Relaxed structures: P63mc AlN(10-10) on Pnma InSbS3(001)

5 cells of AlN(10-10) on 2 of InSbS3(001), with [2-423] along [010]; the film is strained by −2.9% and −4.7% in the plane and +2.5% along its normal. The learned potential PET-MAD placed the film on the substrate, for up to three pairs of terminations. DFT then relaxed up to 6 Å on each side of the interface, with the rest of the substrate held and the rest of the film rigid, and the same atoms of each slab alone.

The interface (70 Al, 12 In, 70 N, 36 S and 12 Sb atoms), relaxed in r2SCAN+rVV10:
200
Lattice="-7.6539 0 0 -3.827 -9.3148 0 0 0 51.2" pbc="T T F"
S -4.783 -1.668 6.543
S -0.956 -1.668 6.543
Sb -6.692 -0.201 7.474
Sb -2.865 -0.201 7.474
S -6.695 -4.791 7.668
S -2.868 -4.791 7.668
In -8.607 -3.354 8.555
In -4.78 -3.354 8.555
S -8.612 -7.864 9.11
S -4.785 -7.864 9.11
S -6.693 -1.542 9.532
S -2.866 -1.542 9.532
In -6.692 -6.021 9.89
In -2.865 -6.021 9.89
S -8.605 -4.603 10.828
S -4.778 -4.603 10.828
Sb -8.61 -9.091 11.295
Sb -4.783 -9.091 11.295
S -10.524 -7.544 12.034
S -6.697 -7.544 12.034
S -6.697 -2.887 13.192
S -2.87 -2.887 13.192
Sb -8.611 -4.416 13.974
Sb -4.784 -4.416 13.974
S -8.611 -9.284 14.388
S -4.784 -9.284 14.388
In -6.697 -1.4 15.344
In -2.87 -1.4 15.344
S -6.697 -6.138 15.722
S -2.87 -6.138 15.722
S -8.611 -3.176 16.169
S -4.784 -3.176 16.169
In -8.611 -7.915 16.547
In -4.784 -7.915 16.547
S -6.697 -0.031 17.504
S -2.87 -0.031 17.504
Sb -6.697 -4.899 17.918
Sb -2.87 -4.899 17.918
S -8.611 -6.428 18.7
S -4.784 -6.428 18.7
S -4.784 -1.771 19.858
S -0.957 -1.771 19.858
Sb -6.737 -0.309 20.346
Sb -6.856 -9.175 20.966
S -6.644 -4.604 21.443
In -8.652 -3.112 21.928
S -2.782 -4.8 21.985
S -8.623 -7.903 22.124
In -4.634 -3.179 22.099
S -4.938 -7.572 22.32
S -6.742 -1.362 22.733
S -2.806 -1.4 22.949
In -7.068 -6.354 23.206
Sb -4.261 -9.099 24.091
S -5.114 -3.595 24.826
S -10.361 -7.332 24.965
S -8.12 -4.964 25.019
In -3.066 -4.811 25.371
Sb -4.38 -0.579 25.38
S -6.246 -8.086 25.84
Al -10.178 -7.697 27.228
Al -7.916 -5.745 27.173
N -4.364 -5.368 27.237
Al -5.535 -3.952 27.176
N -2.184 -3.557 27.181
N -7.511 -1.592 27.172
N -8.985 -9.104 27.259
N -6.755 -7.233 27.261
Al -3.28 -2.089 27.269
Al -1.014 -0.24 27.329
Al -8.285 -2.993 28.026
N -7.067 -4.433 28.12
Al -6.033 -1.173 28.138
N -4.032 -8.148 28.194
Al -5.167 -6.687 28.167
N -9.371 -6.308 28.164
Al -2.923 -4.861 28.239
N -4.818 -2.585 28.193
Al -7.54 -8.635 28.275
N -2.51 -0.717 28.273
N -5.577 -6.303 29.95
Al -6.755 -4.848 29.947
N -8.607 -2.617 29.919
Al -3.678 -8.604 29.988
N -7.872 -8.157 30.009
Al -9.047 -6.725 29.986
N -3.268 -4.444 30.005
Al -4.457 -3.006 29.981
Al -2.128 -1.181 30.019
N -6.323 -0.721 29.959
Al -6.36 -7.66 30.937
N -10.545 -7.234 30.947
Al -4.084 -5.801 30.937
N -8.234 -5.375 30.941
Al -1.76 -3.937 30.932
N -5.946 -3.519 30.948
Al -7.132 -2.083 30.914
Al -4.839 -0.225 30.941
N -5.176 -9.104 30.956
N -3.648 -1.657 30.958
N -9.007 -9.104 32.72
Al -10.191 -7.667 32.739
N -6.711 -7.242 32.72
Al -7.895 -5.804 32.739
N -4.415 -5.379 32.72
Al -5.598 -3.942 32.739
N -2.119 -3.516 32.72
Al -3.302 -2.079 32.739
N -7.476 -1.653 32.72
Al -1.006 -0.215 32.739
Al -7.512 -8.599 33.687
N -4.032 -8.173 33.705
Al -5.216 -6.736 33.687
N -9.39 -6.31 33.705
Al -2.92 -4.873 33.687
N -7.094 -4.447 33.705
Al -8.277 -3.01 33.687
N -4.798 -2.584 33.705
Al -5.981 -1.147 33.687
N -2.502 -0.721 33.705
Al -3.685 -8.599 35.492
N -7.859 -8.173 35.474
Al -9.043 -6.736 35.492
N -5.563 -6.31 35.474
Al -6.747 -4.873 35.492
N -3.267 -4.447 35.474
Al -4.45 -3.01 35.492
N -8.624 -2.584 35.474
Al -2.154 -1.147 35.492
N -6.328 -0.721 35.474
Al -6.364 -7.667 36.441
Al -4.068 -5.804 36.441
Al -1.772 -3.941 36.441
Al -7.129 -2.078 36.441
Al -4.833 -0.215 36.441
N -5.181 -9.105 36.459
N -10.538 -7.242 36.459
N -8.242 -5.379 36.459
N -5.946 -3.516 36.459
N -3.65 -1.653 36.459
N -9.007 -9.104 38.227
Al -10.191 -7.667 38.246
N -6.711 -7.242 38.227
Al -7.895 -5.804 38.246
N -4.415 -5.379 38.227
Al -5.598 -3.942 38.246
N -2.119 -3.516 38.227
Al -3.302 -2.079 38.246
N -7.476 -1.653 38.227
Al -1.006 -0.215 38.246
Al -7.512 -8.599 39.194
N -4.032 -8.173 39.213
Al -5.216 -6.736 39.194
N -9.39 -6.31 39.213
Al -2.92 -4.873 39.194
N -7.094 -4.447 39.213
Al -8.277 -3.01 39.194
N -4.798 -2.584 39.213
Al -5.981 -1.147 39.194
N -2.502 -0.721 39.213
Al -3.689 -8.591 41.006
N -7.862 -8.167 40.977
Al -9.047 -6.728 41.006
N -5.566 -6.304 40.977
Al -6.75 -4.865 41.006
N -3.269 -4.441 40.977
Al -4.454 -3.002 41.006
N -8.627 -2.578 40.977
Al -2.158 -1.139 41.006
N -6.331 -0.715 40.977
Al -6.354 -7.676 41.908
Al -4.058 -5.813 41.908
Al -1.762 -3.95 41.908
Al -7.12 -2.087 41.908
Al -4.823 -0.224 41.908
N -5.178 -9.104 41.969
N -10.535 -7.242 41.969
N -8.239 -5.378 41.969
N -5.943 -3.516 41.969
N -3.647 -1.653 41.969
N -9.018 -9.082 43.726
N -6.722 -7.22 43.726
N -4.426 -5.356 43.726
N -2.129 -3.494 43.726
N -7.487 -1.631 43.726
Al -10.2 -7.65 43.827
Al -7.904 -5.787 43.827
Al -5.607 -3.924 43.827
Al -3.311 -2.061 43.827
Al -1.015 -0.198 43.827
Al -7.431 -8.692 44.48
Al -5.134 -6.829 44.48
Al -2.838 -4.966 44.48
Al -8.196 -3.103 44.48
Al -5.9 -1.24 44.48
N -4.031 -8.168 44.714
N -9.389 -6.305 44.714
N -7.093 -4.442 44.714
N -4.796 -2.579 44.714
N -2.5 -0.716 44.714

The strained slab of P63mc AlN(10-10) alone (70 Al and 70 N atoms), relaxed in r2SCAN+rVV10:
140
Lattice="-7.6539 0 0 -3.827 -9.3148 0 0 0 30.72" pbc="T T F"
N -9.01 -9.103 6.598
N -6.714 -7.24 6.598
N -4.418 -5.377 6.598
N -2.122 -3.514 6.598
N -7.479 -1.651 6.598
Al -10.112 -7.765 6.841
Al -7.816 -5.902 6.841
Al -5.52 -4.039 6.841
Al -3.224 -2.176 6.841
Al -0.928 -0.313 6.841
Al -7.525 -8.586 7.485
Al -5.229 -6.723 7.485
Al -2.933 -4.86 7.485
Al -8.291 -2.997 7.485
Al -5.994 -1.134 7.485
N -4.047 -8.155 7.599
N -9.405 -6.292 7.599
N -7.109 -4.429 7.599
N -4.812 -2.566 7.599
N -2.516 -0.703 7.599
N -7.858 -8.176 9.348
N -5.561 -6.314 9.348
N -3.265 -4.45 9.348
N -8.623 -2.588 9.348
N -6.327 -0.725 9.348
Al -3.678 -8.609 9.412
Al -9.036 -6.746 9.412
Al -6.739 -4.883 9.412
Al -4.443 -3.021 9.412
Al -2.147 -1.157 9.412
N -5.183 -9.103 10.349
Al -6.369 -7.662 10.312
N -10.54 -7.24 10.349
Al -4.073 -5.8 10.312
N -8.244 -5.377 10.349
Al -1.777 -3.937 10.312
N -5.948 -3.514 10.349
Al -7.135 -2.074 10.312
N -3.652 -1.651 10.349
Al -4.839 -0.211 10.312
N -9.006 -9.107 12.114
Al -10.19 -7.67 12.132
N -6.71 -7.244 12.114
Al -7.893 -5.807 12.132
N -4.414 -5.381 12.114
Al -5.597 -3.944 12.132
N -2.117 -3.518 12.114
Al -3.301 -2.081 12.132
N -7.475 -1.655 12.114
Al -1.005 -0.218 12.132
Al -7.511 -8.601 13.081
N -4.031 -8.176 13.099
Al -5.215 -6.738 13.081
N -9.389 -6.313 13.099
Al -2.918 -4.875 13.081
N -7.093 -4.45 13.099
Al -8.276 -3.012 13.081
N -4.797 -2.587 13.099
Al -5.98 -1.149 13.081
N -2.5 -0.724 13.099
Al -3.684 -8.601 14.886
N -7.858 -8.176 14.867
Al -9.041 -6.739 14.886
N -5.562 -6.313 14.867
Al -6.745 -4.876 14.886
N -3.265 -4.45 14.867
Al -4.449 -3.013 14.886
N -8.623 -2.587 14.867
Al -2.153 -1.15 14.886
N -6.327 -0.724 14.867
Al -6.363 -7.67 15.834
Al -4.067 -5.807 15.834
Al -1.77 -3.944 15.834
Al -7.128 -2.081 15.834
Al -4.832 -0.218 15.834
N -5.179 -9.107 15.853
N -10.537 -7.244 15.853
N -8.241 -5.381 15.853
N -5.945 -3.518 15.853
N -3.648 -1.655 15.853
N -9.006 -9.107 17.621
Al -10.19 -7.67 17.639
N -6.71 -7.244 17.621
Al -7.893 -5.807 17.639
N -4.414 -5.381 17.621
Al -5.597 -3.944 17.639
N -2.117 -3.518 17.621
Al -3.301 -2.081 17.639
N -7.475 -1.655 17.621
Al -1.005 -0.218 17.639
Al -7.511 -8.601 18.588
N -4.031 -8.176 18.606
Al -5.215 -6.738 18.588
N -9.389 -6.313 18.606
Al -2.918 -4.875 18.588
N -7.093 -4.45 18.606
Al -8.276 -3.012 18.588
N -4.797 -2.587 18.606
Al -5.98 -1.149 18.588
N -2.5 -0.724 18.606
Al -3.688 -8.594 20.399
N -7.86 -8.169 20.371
Al -9.045 -6.731 20.399
N -5.564 -6.306 20.371
Al -6.749 -4.868 20.399
N -3.268 -4.444 20.371
Al -4.453 -3.005 20.399
N -8.626 -2.58 20.371
Al -2.157 -1.142 20.399
N -6.33 -0.718 20.371
Al -6.353 -7.678 21.302
Al -4.057 -5.816 21.302
Al -1.76 -3.953 21.302
Al -7.118 -2.09 21.302
Al -4.822 -0.227 21.302
N -5.176 -9.107 21.362
N -10.534 -7.244 21.362
N -8.238 -5.381 21.362
N -5.942 -3.518 21.362
N -3.646 -1.655 21.362
N -9.017 -9.085 23.119
N -6.72 -7.222 23.119
N -4.424 -5.359 23.119
N -2.128 -3.496 23.119
N -7.486 -1.633 23.119
Al -10.199 -7.653 23.221
Al -7.902 -5.79 23.221
Al -5.606 -3.927 23.221
Al -3.31 -2.064 23.221
Al -1.014 -0.201 23.221
Al -7.429 -8.694 23.874
Al -5.133 -6.831 23.874
Al -2.837 -4.968 23.874
Al -8.195 -3.105 23.874
Al -5.899 -1.242 23.874
N -4.03 -8.17 24.107
N -9.387 -6.307 24.107
N -7.091 -4.444 24.107
N -4.795 -2.581 24.107
N -2.499 -0.719 24.107
